Relaxed point defects in CaNi6Zn6 (Immm)

Each is one defect in a periodic cell, named by the atoms that it adds and removes. Nearby atoms may have rearranged, and its site needn't be the most stable one. Unless it was free, the lattice is the bulk crystal's, which may come from another functional.

One Ni vacancy (Ca4Ni23Zn24), relaxed in r2SCAN:
51
Lattice="-4.9127 8.2103 0 -4.9127 -8.2103 0 4.9127 0 8.5028" pbc="T T T"
Ni -7.369 -1.928 0
Ni -2.456 -1.928 0
Ca -4.913 -0.001 0.003
Ni -7.369 1.94 0
Ni -2.456 1.94 0
Zn -4.913 2.803 0.048
Zn -4.913 5.422 0.034
Zn -2.419 -4.097 1.279
Zn -2.494 4.113 1.279
Zn -7.37 0.001 1.717
Zn -2.455 0.001 1.717
Ni -3.7 -6.16 2.099
Ni -1.224 -2.05 2.136
Ni -6.144 -2.047 2.124
Ni -3.681 -2.047 2.124
Ni -6.149 2.059 2.143
Ni -3.677 2.059 2.143
Ni -1.212 2.05 2.099
Ni -3.689 6.16 2.136
Zn -4.913 -4.093 2.392
Zn -4.913 4.111 2.625
Zn -4.913 -0.009 2.975
Zn 0 0.051 2.978
Zn -2.434 -6.945 4.251
Ca -2.549 -4.133 4.251
Ni -4.913 -2.192 4.251
Ni 0 -2.126 4.251
Zn -2.445 -1.324 4.251
Zn -2.478 1.265 4.251
Ni -4.913 2.159 4.251
Ca -2.364 4.077 4.251
Zn -2.468 6.886 4.251
Zn -4.913 -0.009 5.528
Zn 0 0.051 5.525
Zn 0 -4.1 5.878
Zn 0 4.117 6.111
Ni -1.236 -6.151 6.36
Ni -1.224 -2.05 6.367
Ni 1.224 -2.05 6.367
Ni -3.681 -2.047 6.379
Ni -3.677 2.059 6.36
Ni -1.212 2.05 6.404
Ni 1.212 2.05 6.404
Ni -1.231 6.163 6.379
Zn -2.455 0.001 6.786
Zn 2.455 0.001 6.786
Zn -2.419 -4.097 7.224
Zn -2.494 4.113 7.224
Zn 0 -5.408 8.455
Zn 0 -2.788 8.469
Ca -4.913 -0.001 8.499

One Ca vacancy (Ca3Ni24Zn24), relaxed in r2SCAN:
51
Lattice="-4.9127 8.2103 0 -4.9127 -8.2103 0 4.9127 0 8.5028" pbc="T T T"
Zn -4.913 -6.219 0
Zn -4.913 -2.837 0
Ni -7.344 -1.996 0
Ni -2.482 -1.996 0
Ca -4.913 0 0
Ni -7.344 1.996 0
Ni -2.482 1.996 0
Zn -4.913 2.837 0
Zn -4.913 6.219 0
Zn -2.456 -4.105 1.286
Zn -2.456 4.105 1.286
Zn -7.511 0 1.498
Zn -2.314 0 1.498
Ni -6.147 -2.027 2.118
Ni -3.679 -2.027 2.118
Ni -6.147 2.027 2.118
Ni -3.679 2.027 2.118
Ni -3.676 -6.134 2.152
Ni -1.237 -2.076 2.152
Ni -1.237 2.076 2.152
Ni -3.676 6.134 2.152
Zn -4.913 -4.081 2.554
Zn -4.913 4.081 2.554
Zn 0 0 2.835
Zn -4.913 0 3.005
Ni 0 -2.145 4.243
Ni 0 2.145 4.243
Zn -2.456 -6.91 4.251
Ca -2.456 -4.105 4.251
Ni -4.913 -2.145 4.26
Zn -2.456 -1.3 4.251
Zn -2.456 1.3 4.251
Ni -4.913 2.145 4.26
Ca -2.456 4.105 4.251
Zn -2.456 6.91 4.251
Zn 0 0 5.497
Zn -4.913 0 5.667
Zn 0 -4.081 5.948
Zn 0 4.081 5.948
Ni -1.237 -6.134 6.351
Ni -3.676 -2.076 6.351
Ni -1.234 -2.027 6.384
Ni 1.234 -2.027 6.384
Ni -1.234 2.027 6.384
Ni 1.234 2.027 6.384
Ni -3.676 2.076 6.351
Ni -1.237 6.134 6.351
Zn -2.598 0 7.005
Zn 2.598 0 7.005
Zn -2.456 -4.105 7.217
Zn -2.456 4.105 7.217

One Zn vacancy (Ca4Ni24Zn23), relaxed in r2SCAN:
51
Lattice="-4.9127 8.2103 0 -4.9127 -8.2103 0 4.9127 0 8.5028" pbc="T T T"
Ca -4.913 -7.556 0
Zn -4.913 -2.883 0
Ni -7.358 -1.959 0
Ni -2.468 -1.959 0
Ca -4.913 -0.022 0
Ni -7.276 1.945 0
Ni -2.55 1.945 0
Zn -4.913 2.854 0
Zn -4.913 5.74 0
Zn -2.475 -4.116 1.272
Zn -2.438 4.094 1.272
Zn -7.382 -0.013 1.667
Zn -2.443 -0.013 1.667
Ni -6.133 -2.07 2.119
Ni -3.692 -2.07 2.119
Ni -1.23 -2.053 2.133
Ni -6.14 2.053 2.122
Ni -3.686 2.053 2.122
Ni -3.682 6.157 2.133
Ni -3.644 -6.154 2.201
Ni -1.269 2.056 2.201
Zn -4.913 -4.125 2.527
Zn -4.913 4.108 2.54
Zn 0 -0.013 2.946
Zn -4.913 -0.007 2.976
Ni -4.913 -2.169 4.25
Ni 0 2.16 4.248
Zn -2.456 -6.927 4.251
Ca -2.456 -4.106 4.251
Ni 0 -2.169 4.253
Zn -2.456 -1.312 4.251
Zn -2.456 1.283 4.251
Ni -4.913 2.16 4.254
Ca -2.456 4.104 4.251
Zn -2.456 6.898 4.251
Zn 0 -0.007 5.526
Zn -4.913 -0.013 5.556
Zn 0 -4.125 5.976
Zn 0 4.108 5.962
Ni -1.269 -6.154 6.302
Ni -3.644 2.056 6.302
Ni -3.682 -2.053 6.37
Ni -1.221 -2.07 6.384
Ni 1.221 -2.07 6.384
Ni -1.227 2.053 6.381
Ni 1.227 2.053 6.381
Ni -1.23 6.157 6.37
Zn -2.469 -0.013 6.836
Zn 2.469 -0.013 6.836
Zn -2.438 -4.116 7.231
Zn -2.475 4.094 7.231
